Relaxed crystal structures

SiC (P3m1), relaxed in r2SCAN+rVV10:
{"group": "P3m1", "cell": {"a": 3.075, "c": 25.16}, "sites": [["Si", "1a", 0, 0, 0], ["Si", "1a", 0, 0, 0.2001], ["Si", "1a", 0, 0, 0.4001], ["Si", "1a", 0, 0, 0.6002], ["Si", "1b", "1/3", "2/3", 0.1001], ["Si", "1b", "1/3", "2/3", 0.5002], ["Si", "1b", "1/3", "2/3", 0.8001], ["Si", "1c", "2/3", "1/3", 0.3001], ["Si", "1c", "2/3", "1/3", 0.7001], ["Si", "1c", "2/3", "1/3", 0.9001], ["C", "1a", 0, 0, 0.075], ["C", "1a", 0, 0, 0.275], ["C", "1a", 0, 0, 0.4751], ["C", "1a", 0, 0, 0.6752], ["C", "1b", "1/3", "2/3", 0.1753], ["C", "1b", "1/3", "2/3", 0.5754], ["C", "1b", "1/3", "2/3", 0.8753], ["C", "1c", "2/3", "1/3", 0.3753], ["C", "1c", "2/3", "1/3", 0.775], ["C", "1c", "2/3", "1/3", 0.9751]]}

Lu2CTe (P63/mmc), relaxed in r2SCAN+rVV10:
{"group": "P6_3/mmc", "cell": {"a": 3.727, "c": 13.526}, "sites": [["Lu", "4f", "1/3", "2/3", 0.5924], ["C", "2a", 0, 0, 0], ["Te", "2c", "1/3", "2/3", 0.25]]}

Y2C2Te (C2/c), relaxed in r2SCAN+rVV10:
{"group": "C2/c", "cell": {"a": 14.102, "b": 4.128, "c": 7.007, "beta": 101.76}, "sites": [["Y", "8f", 0.1524, 0.1818, 0.1403], ["C", "8f", 0.2298, 0.3735, 0.5359], ["Te", "4e", 0, 0.7065, 0.25]]}
